Relaxed structures from a DFT study of the etch step (*O)Si(OH)3 + H2O(g) → *OH + Si(OH)4(g) (H2O breaking the last Si-O back bond, with a neighbouring group of the surface as the proton's relay; once the site has reacted with 2 H2O) on amorphous SiO2 with 4.1 OH per nm²

They can include metastable forms, forms that only their symmetry keeps from distorting, and reference structures, such as a clean host or a free molecule. Many lattices were held, and may come from another functional. Learned potentials proposed many of the starting structures, and made any amorphous part.

A slab (14 H, 59 O and 28 Si atoms), relaxed in r2SCAN+rVV10 with the first 34 atoms held:
101
Lattice="12.0481 0 0 -0.1842 12.0409 0 0 0 25" pbc="T T F"
H 6.495 8.504 6
H 1.397 2.37 6.221
H 5.891 4.253 6.189
H 11.44 11.547 6.236
O 0.269 11.59 6.618
O 0.771 2.226 6.933
O 8.161 3.645 7.092
H 10.634 4.226 7.212
Si 6.606 3.958 7.436
Si 6.571 8.685 7.449
Si 0.771 0.764 7.654
O 7.192 10.182 7.744
H 2.94 4.14 7.884
Si 9.444 3.98 8.027
O 5.941 2.668 8.148
O 7.549 7.546 8.092
O 5.076 8.57 8.086
O 2.237 0.405 8.21
O 6.488 5.182 8.481
O 9.145 0.083 8.704
O 11.695 0.874 8.784
O 9.067 5.368 8.81
O 3.884 10.753 8.875
O 9.703 2.679 8.951
Si 7.654 6.183 8.968
Si 7.948 10.878 9
Si 3.326 0.06 9.346
Si 10.2 1.178 9.301
Si 4.285 9.267 9.312
O 8.806 9.659 9.647
O 2.968 8.441 9.835
O 6.863 11.426 10.101
O 5.329 9.28 10.562
O 2.308 11.819 10.685
Si 2.942 4.27 9.352
O 2.973 5.868 9.498
Si 5.345 2.521 9.649
O 4.485 1.148 9.661
O 4.31 3.702 10.002
O 1.707 3.585 10.188
O 7.348 6.467 10.528
Si 2.87 7.023 10.593
O 6.579 2.679 10.687
O 10.261 1.039 10.905
Si 9.284 9.523 11.192
O 1.455 6.796 11.352
O 10.837 9.89 11.367
O 4.17 7.041 11.577
Si 1.278 3.248 11.731
Si 7.157 11.522 11.709
O 11.718 3.053 11.81
O 9.02 8.04 11.752
O 9.044 3.141 11.917
Si 7.693 7.136 11.95
Si 4.992 8.415 11.923
Si 7.525 2.54 11.996
Si 2.052 0.277 12.149
Si 10.371 2.182 12.054
O 8.397 10.557 12.058
O 7.76 0.958 12.152
O 2.046 1.903 12.244
O 0.361 11.788 12.318
O 6.444 8.026 12.501
O 1.687 4.526 12.673
Si 11.652 10.407 12.66
Si 1.218 6.082 12.789
O 5.971 11.154 12.757
O 4.019 9.245 12.904
O 0.631 9.219 13.044
O 8.003 6.046 13.091
O 6.753 3.065 13.321
O 2.796 11.615 13.275
O 11.74 6.144 13.353
O 10.399 1.457 13.492
O 2.044 7.043 13.832
H 7.203 3.685 13.926
O 10.666 10.815 13.88
Si 3.441 10.302 13.985
Si 1.298 8.431 14.303
H 6.541 1.463 14.372
Si 6.102 11.227 14.402
Si 10.622 0.253 14.551
Si 8.233 6.269 14.687
O 6.729 0.67 14.909
Si 11.297 6.57 14.882
O 9.724 6.859 14.934
O 2.365 9.487 14.912
O 4.637 10.805 14.941
O 7.179 10.164 14.995
O 8.045 4.738 15.229
H 8.052 10.553 15.194
H 8.503 0.578 15.344
O 0.096 7.927 15.277
H 7.176 8.194 15.258
O 11.943 0.676 15.398
O 7.161 7.232 15.396
O 9.318 0.063 15.497
O 11.567 5.377 15.945
H 0.171 0.104 16.117
H 0.413 5.058 16.087
H 8.123 4.561 16.169

A slab (14 H, 59 O and 28 Si atoms), relaxed in r2SCAN+rVV10 with the first 34 atoms held:
101
Lattice="12.0481 0 0 -0.1842 12.0409 0 0 0 25" pbc="T T F"
H 6.495 8.504 6
H 1.397 2.37 6.221
H 5.891 4.253 6.189
H 11.44 11.547 6.235
O 0.269 11.591 6.618
O 0.771 2.226 6.933
O 8.161 3.645 7.092
H 10.633 4.226 7.212
Si 6.606 3.958 7.436
Si 6.571 8.685 7.449
Si 0.771 0.764 7.654
O 7.192 10.182 7.744
H 2.94 4.14 7.884
Si 9.444 3.98 8.027
O 5.941 2.668 8.148
O 7.549 7.546 8.092
O 5.076 8.57 8.086
O 2.237 0.405 8.21
O 6.488 5.182 8.481
O 9.145 0.083 8.704
O 11.695 0.874 8.784
O 9.067 5.368 8.81
O 3.884 10.753 8.875
O 9.703 2.679 8.951
Si 7.654 6.183 8.968
Si 7.948 10.878 9.001
Si 3.326 0.06 9.347
Si 10.2 1.178 9.301
Si 4.285 9.267 9.312
O 8.806 9.659 9.647
O 2.968 8.441 9.835
O 6.863 11.426 10.101
O 5.329 9.28 10.562
O 2.308 11.819 10.685
Si 2.934 4.27 9.353
O 2.971 5.867 9.496
Si 5.337 2.524 9.639
O 4.487 1.148 9.662
O 4.305 3.703 10.007
O 1.705 3.575 10.186
O 7.333 6.463 10.526
Si 2.865 7.023 10.593
O 6.59 2.71 10.656
O 10.253 1.03 10.905
Si 9.286 9.52 11.195
O 1.454 6.79 11.35
O 10.841 9.865 11.382
O 4.172 7.037 11.571
Si 1.28 3.244 11.733
Si 7.156 11.52 11.712
O 11.72 3.04 11.811
O 8.997 8.038 11.752
O 9.046 3.132 11.894
Si 4.983 8.418 11.922
Si 7.53 2.543 11.957
Si 7.674 7.132 11.951
O 8.414 10.579 12.049
Si 10.374 2.171 12.055
Si 2.051 0.267 12.155
O 7.718 0.97 12.174
O 2.046 1.896 12.248
O 0.362 11.774 12.316
O 6.431 8.026 12.507
O 1.69 4.525 12.664
Si 11.65 10.396 12.678
Si 1.222 6.084 12.798
O 5.986 11.127 12.764
O 4.007 9.249 12.893
O 7.945 6.012 13.079
O 0.622 9.213 13.083
H 6.325 3.963 13.225
O 6.776 3.114 13.298
O 11.746 6.157 13.349
O 2.803 11.613 13.279
O 10.37 1.462 13.498
O 2.065 7.047 13.818
O 10.646 10.829 13.872
Si 3.439 10.296 13.994
Si 1.314 8.417 14.329
Si 6.118 11.189 14.411
H 6.456 1.423 14.456
Si 10.633 0.253 14.565
Si 8.3 6.275 14.664
O 9.706 7.079 14.758
O 6.755 0.63 14.923
H 8.107 4.064 14.854
Si 11.249 6.621 14.855
O 2.384 9.472 14.924
O 4.649 10.786 14.939
O 7.194 10.127 14.996
H 8.064 10.491 15.232
O 8.498 4.804 15.335
O 0.133 7.89 15.309
H 7.111 8.071 15.3
O 12.013 0.518 15.373
H 8.519 0.588 15.351
O 7.146 7.108 15.411
O 9.358 0.135 15.555
H 0.031 1.286 15.945
O 11.426 5.412 15.914
H 10.627 4.89 16.06
